Relaxed structures: Pm-3m NdZn(110) on I-42m Zr3GeO8(001)

4 cells of NdZn(110) on 3 of Zr3GeO8(001), with [001] along [110]; the film is strained by +2.9% and −3.0% in the plane and +0.7% along its normal. The learned potential PET-MAD placed the film on the substrate, for up to three pairs of terminations. DFT then relaxed up to 6 Å on each side of the interface, with the rest of the substrate held and the rest of the film rigid, and the same atoms of each slab alone.

The interface (12 Ge, 20 Nd, 96 O, 20 Zn and 36 Zr atoms), relaxed in r2SCAN+rVV10:
184
Lattice="5.0088 5.0088 0 -10.0177 5.0088 0 0 0 48" pbc="T T F"
O 1.163 1.177 7.42
O -6.179 3.853 7.421
O -1.17 3.853 7.421
O 3.839 3.853 7.421
O -3.845 6.186 7.42
O 1.163 6.186 7.42
Zr -5.014 2.514 8.378
Zr -0.005 2.514 8.378
Zr -7.52 5.018 8.377
Zr -2.511 5.018 8.377
Zr 2.498 5.018 8.377
Zr -5.014 7.523 8.378
O -1.504 1.508 9.27
O -3.507 3.511 9.268
O 1.502 3.511 9.268
O -6.513 6.516 9.27
O -1.504 6.516 9.27
O -3.507 8.52 9.268
O 1.074 1.077 10.095
O -6.082 3.934 10.095
O -1.073 3.934 10.095
O -3.935 6.085 10.095
O 1.074 6.085 10.095
O -6.082 8.943 10.095
Ge 0 0 11.006
Zr -2.505 2.506 10.982
Zr 2.503 2.506 10.982
Ge -5.009 5.009 11.006
Ge 0 5.009 11.006
Zr -2.505 7.514 10.982
O -1.079 1.078 11.918
O -3.929 3.932 11.919
O 1.079 3.932 11.919
O -6.087 6.087 11.918
O -1.079 6.087 11.918
O -3.929 8.941 11.919
O 1.519 1.519 12.662
O -6.528 3.49 12.662
O -1.519 3.49 12.662
O 3.49 3.49 12.662
O -3.49 6.528 12.662
O 1.519 6.528 12.662
Zr -5.009 2.504 13.613
Zr 0 2.504 13.613
Zr -7.513 5.009 13.613
Zr -2.504 5.009 13.613
Zr 2.504 5.009 13.613
Zr -5.009 7.513 13.613
O -0.986 0.986 14.565
O -4.023 4.023 14.565
O 0.985 4.023 14.565
O -5.994 5.994 14.565
O -0.986 5.994 14.565
O -4.023 9.032 14.565
O 1.435 1.435 15.29
O -6.444 3.573 15.29
O -1.435 3.573 15.29
O 3.573 3.573 15.29
O -3.573 6.444 15.29
O 1.435 6.444 15.29
Zr 0 0 16.227
Ge -2.504 2.504 16.227
Ge 2.504 2.504 16.227
Zr -5.009 5.009 16.227
Zr 0 5.009 16.227
Ge -2.504 7.513 16.227
O -1.435 1.435 17.164
O -3.573 3.573 17.164
O 1.435 3.573 17.164
O -6.444 6.444 17.164
O -1.435 6.444 17.164
O -3.573 8.582 17.164
O 0.986 0.985 17.889
O -5.994 4.023 17.889
O -0.986 4.023 17.889
O 4.023 4.023 17.889
O -4.023 5.994 17.889
O 0.985 5.994 17.889
Zr -5.009 2.504 18.84
Zr 0 2.504 18.84
Zr -7.513 5.009 18.84
Zr -2.504 5.009 18.84
Zr 2.504 5.009 18.84
Zr -5.009 7.513 18.84
O -1.519 1.519 19.792
O -3.49 3.49 19.792
O 1.519 3.49 19.792
O -6.528 6.528 19.792
O -1.519 6.528 19.792
O -3.49 8.499 19.792
O 1.069 1.069 20.517
O -6.078 3.94 20.517
O -1.069 3.94 20.517
O 3.94 3.94 20.517
O -3.94 6.078 20.517
O 1.069 6.078 20.517
Ge 0 0 21.454
Zr -2.504 2.504 21.454
Zr 2.504 2.504 21.454
Ge -5.009 5.009 21.454
Ge 0 5.009 21.454
Zr -2.504 7.513 21.454
O -6.101 6.103 22.328
O -1.057 1.059 22.41
O -3.926 3.925 22.35
O 1.054 3.95 22.411
O -1.067 6.078 22.363
O -3.952 8.96 22.396
O -1.484 3.447 23.149
O -6.503 3.494 23.069
O -3.49 6.503 23.072
O 1.515 1.548 23.209
O 3.461 3.499 23.206
O 1.565 6.492 23.151
Zr -7.493 5.03 24.048
Zr -2.473 5.014 23.988
Zr -5.03 7.497 24.044
Zr -0.002 7.49 23.983
Zr -0.033 2.492 24.174
Zr 2.528 5.048 24.18
O -5.798 5.803 24.808
O -3.784 3.786 24.893
O -0.912 5.93 24.916
O -3.696 8.705 24.969
O -0.772 0.783 25.099
O 1.162 3.853 25.137
O -6.205 3.391 25.727
O -3.379 6.199 25.732
O -1.298 3.459 25.98
O -8.141 5.997 26.032
O 1.567 6.308 25.99
O -5.997 8.15 26.024
Zr -4.817 4.82 26.386
Zr 0.034 4.984 26.625
Ge -2.318 7.331 26.567
Zr -4.641 9.652 26.641
Ge -2.45 2.459 27.203
Ge -7.119 7.125 27.225
O -3.791 3.767 27.745
O -1.322 6.348 27.653
O -3.288 8.287 27.685
O -5.802 5.824 27.817
O -0.391 0.371 28.279
O 0.748 4.264 28.302
Nd 0.195 2.301 29.526
Nd -6.025 3.523 29.486
Nd 2.712 4.779 29.544
Nd -3.554 6.061 29.496
Zn -2.881 2.9 30.025
Zn -6.733 6.628 30.041
Zn -0.426 5.412 30.104
Zn -4.096 9.204 30.125
Zn -4.862 4.831 32.057
Zn -2.324 7.365 32.129
Zn -1.039 1.056 32.221
Zn 1.366 3.62 32.23
Nd -1.724 4.214 32.407
Nd -7.96 5.478 32.432
Nd 0.816 6.715 32.403
Nd -5.47 7.96 32.403
Nd 0.184 2.322 34.946
Zn -2.947 2.948 34.946
Nd -6.077 3.575 34.946
Nd 2.688 4.827 34.946
Zn -0.442 5.453 34.946
Nd -3.573 6.079 34.946
Zn -6.704 6.705 34.946
Zn -4.199 9.209 34.946
Nd -1.693 4.191 37.565
Nd -7.954 5.443 37.565
Nd 0.812 6.695 37.565
Nd -5.449 7.947 37.565
Zn -1.062 1.067 37.765
Zn 1.442 3.572 37.765
Zn -4.819 4.824 37.765
Zn -2.314 7.328 37.765
Zn -2.926 2.922 40.181
Zn -0.422 5.427 40.181
Zn -6.683 6.679 40.181
Zn -4.178 9.183 40.181
Nd 0.204 2.297 40.356
Nd -6.057 3.549 40.356
Nd 2.708 4.801 40.356
Nd -3.553 6.053 40.356

The strained slab of Pm-3m NdZn(110) alone (20 Nd and 20 Zn atoms), relaxed in r2SCAN+rVV10:
40
Lattice="5.0088 5.0088 0 -10.0177 5.0088 0 0 0 24" pbc="T T F"
Nd 0.18 2.346 6.913
Nd -6.083 3.598 6.906
Nd 2.697 4.836 6.908
Nd -3.571 6.096 6.903
Zn -2.953 2.947 6.959
Zn -0.421 5.479 6.96
Zn -6.707 6.727 6.96
Zn -4.203 9.231 6.959
Zn -1.076 1.094 9.383
Zn 1.433 3.602 9.383
Zn -4.828 4.852 9.375
Zn -2.327 7.352 9.375
Nd -1.702 4.229 9.474
Nd -7.96 5.478 9.495
Nd 0.809 6.728 9.49
Nd -5.452 7.979 9.486
Nd 0.178 2.348 12.025
Zn -2.953 2.974 12.025
Nd -6.083 3.6 12.025
Nd 2.682 4.853 12.025
Zn -0.448 5.479 12.025
Nd -3.579 6.105 12.025
Zn -6.71 6.731 12.025
Zn -4.205 9.235 12.025
Nd -1.699 4.217 14.644
Nd -7.96 5.469 14.644
Nd 0.806 6.721 14.644
Nd -5.455 7.973 14.644
Zn -1.068 1.093 14.844
Zn 1.436 3.598 14.844
Zn -4.825 4.85 14.844
Zn -2.32 7.354 14.844
Zn -2.932 2.948 17.26
Zn -0.428 5.453 17.26
Zn -6.689 6.705 17.26
Zn -4.184 9.209 17.26
Nd 0.198 2.323 17.435
Nd -6.063 3.575 17.435
Nd 2.702 4.827 17.435
Nd -3.559 6.08 17.435

The interface (12 Ge, 20 Nd, 96 O, 20 Zn and 36 Zr atoms), relaxed in r2SCAN+rVV10:
184
Lattice="5.0088 5.0088 0 -10.0177 5.0088 0 0 0 48" pbc="T T F"
O 1.334 1.342 7.295
O -6.355 3.671 7.294
O -1.346 3.671 7.294
O 3.663 3.671 7.294
O -3.675 6.351 7.295
O 1.334 6.351 7.295
Ge -2.51 2.505 8
Ge 2.499 2.505 8
Ge -2.51 7.514 8
Zr -5.015 5.011 8.23
Zr -0.006 5.011 8.23
Zr 5.003 5.011 8.23
O -1.429 1.425 8.961
O -3.591 3.585 8.962
O 1.418 3.585 8.962
O -6.438 6.434 8.961
O -1.429 6.434 8.961
O -3.591 8.594 8.962
O 0.961 0.966 9.897
O -5.98 4.044 9.895
O -0.971 4.044 9.895
O 4.038 4.044 9.895
O -4.048 5.975 9.897
O 0.961 5.975 9.897
Zr -5.01 2.507 10.786
Zr -0.002 2.507 10.786
Zr -7.517 5.012 10.787
Zr -2.508 5.012 10.787
Zr 2.501 5.012 10.787
Zr -5.01 7.516 10.786
O -1.531 1.532 11.717
O -3.479 3.48 11.715
O 1.53 3.48 11.715
O -6.539 6.541 11.717
O -1.531 6.541 11.717
O -3.479 8.489 11.715
O 1.069 1.069 12.479
O -6.078 3.94 12.479
O -1.069 3.94 12.479
O 3.94 3.94 12.479
O -3.94 6.078 12.479
O 1.069 6.078 12.479
Ge 0 0 13.416
Zr -2.504 2.504 13.416
Zr 2.504 2.504 13.416
Ge -5.009 5.009 13.416
Ge 0 5.009 13.416
Zr -2.504 7.513 13.416
O -1.069 1.069 14.353
O -3.94 3.94 14.353
O 1.069 3.94 14.353
O -6.078 6.078 14.353
O -1.069 6.078 14.353
O -3.94 8.949 14.353
O 1.519 1.519 15.078
O -6.528 3.49 15.078
O -1.519 3.49 15.078
O 3.49 3.49 15.078
O -3.49 6.528 15.078
O 1.519 6.528 15.078
Zr -5.009 2.504 16.029
Zr 0 2.504 16.029
Zr -7.513 5.009 16.029
Zr -2.504 5.009 16.029
Zr 2.504 5.009 16.029
Zr -5.009 7.513 16.029
O -0.986 0.986 16.981
O -4.023 4.023 16.981
O 0.985 4.023 16.981
O -5.994 5.994 16.981
O -0.986 5.994 16.981
O -4.023 9.032 16.981
O 1.435 1.435 17.706
O -6.444 3.573 17.706
O -1.435 3.573 17.706
O 3.573 3.573 17.706
O -3.573 6.444 17.706
O 1.435 6.444 17.706
Zr 0 0 18.643
Ge -2.504 2.504 18.643
Ge 2.504 2.504 18.643
Zr -5.009 5.009 18.643
Zr 0 5.009 18.643
Ge -2.504 7.513 18.643
O -1.435 1.435 19.58
O -3.573 3.573 19.58
O 1.435 3.573 19.58
O -6.444 6.444 19.58
O -1.435 6.444 19.58
O -3.573 8.582 19.58
O 0.986 0.985 20.305
O -5.994 4.023 20.305
O -0.986 4.023 20.305
O 4.023 4.023 20.305
O -4.023 5.994 20.305
O 0.985 5.994 20.305
Zr -5.009 2.504 21.257
Zr 0 2.504 21.257
Zr -7.513 5.009 21.257
Zr -2.504 5.009 21.257
Zr 2.504 5.009 21.257
Zr -5.009 7.513 21.257
O -1.537 1.53 22.184
O -3.493 3.489 22.201
O 1.512 3.507 22.224
O -6.517 6.529 22.22
O -1.52 6.525 22.204
O -3.482 8.483 22.188
O 1.08 1.082 22.884
O -6.099 3.939 22.947
O 3.942 3.951 22.937
O -1.074 3.922 22.951
O -3.933 6.079 22.967
O 1.07 6.088 22.97
Ge 0.018 0.024 23.834
Zr -2.507 2.488 23.886
Zr 2.52 2.527 23.873
Ge -5.02 5.004 23.866
Ge -0.008 5.002 23.868
Zr -2.525 7.51 23.889
O -1.04 1.119 24.73
O -3.909 8.976 24.737
O -3.948 3.922 24.776
O 1.041 3.952 24.836
O -6.071 6.061 24.825
O -1.084 6.07 24.785
O 1.498 1.506 25.44
O -6.525 3.459 25.574
O -1.564 3.498 25.594
O 3.508 3.518 25.586
O 1.574 6.495 25.66
O -3.53 6.581 25.659
Zr -7.55 4.996 26.345
Zr -0.026 2.469 26.361
Zr -2.562 5.032 26.449
Zr 0.031 7.472 26.432
Zr 2.498 4.919 26.639
Zr -5.102 7.523 26.622
O -0.926 1.027 27.39
O -4.042 3.984 27.391
O -1.139 6.123 27.396
O -3.946 9.073 27.399
O 1.278 3.486 27.502
O -6.521 6.286 27.492
Nd -7.504 7.503 29.332
Nd -5.049 9.958 29.317
Nd -3.834 3.806 29.668
Zn 1.918 5.794 29.716
Nd -1.169 6.134 29.663
Zn -4.242 6.944 29.776
Zn -0.805 3.079 29.921
Zn -6.948 4.227 29.972
Zn -8.789 6.151 32.136
Zn -6.163 8.774 32.135
Nd 0.715 4.305 32.337
Zn -2.455 4.934 32.322
Zn 0.033 7.472 32.32
Nd -1.85 1.828 32.36
Nd -5.647 5.667 32.357
Nd -3.103 8.093 32.374
Nd 2.492 2.496 34.905
Zn -0.639 3.122 34.905
Nd -3.769 3.748 34.905
Zn -6.899 4.374 34.905
Nd 4.997 5 34.905
Zn 1.866 5.627 34.905
Nd -1.265 6.253 34.905
Zn -4.395 6.879 34.905
Nd -1.889 1.86 37.524
Nd 0.616 4.364 37.524
Nd -5.646 5.617 37.524
Nd -3.141 8.121 37.524
Zn -2.51 4.998 37.724
Zn -8.771 6.25 37.724
Zn -0.006 7.502 37.724
Zn -6.267 8.754 37.724
Zn -0.618 3.096 40.14
Zn -6.879 4.348 40.14
Zn 1.887 5.6 40.14
Zn -4.374 6.853 40.14
Nd -3.749 3.723 40.315
Nd -1.245 6.227 40.315
Nd -7.506 7.479 40.315
Nd -5.001 9.984 40.315
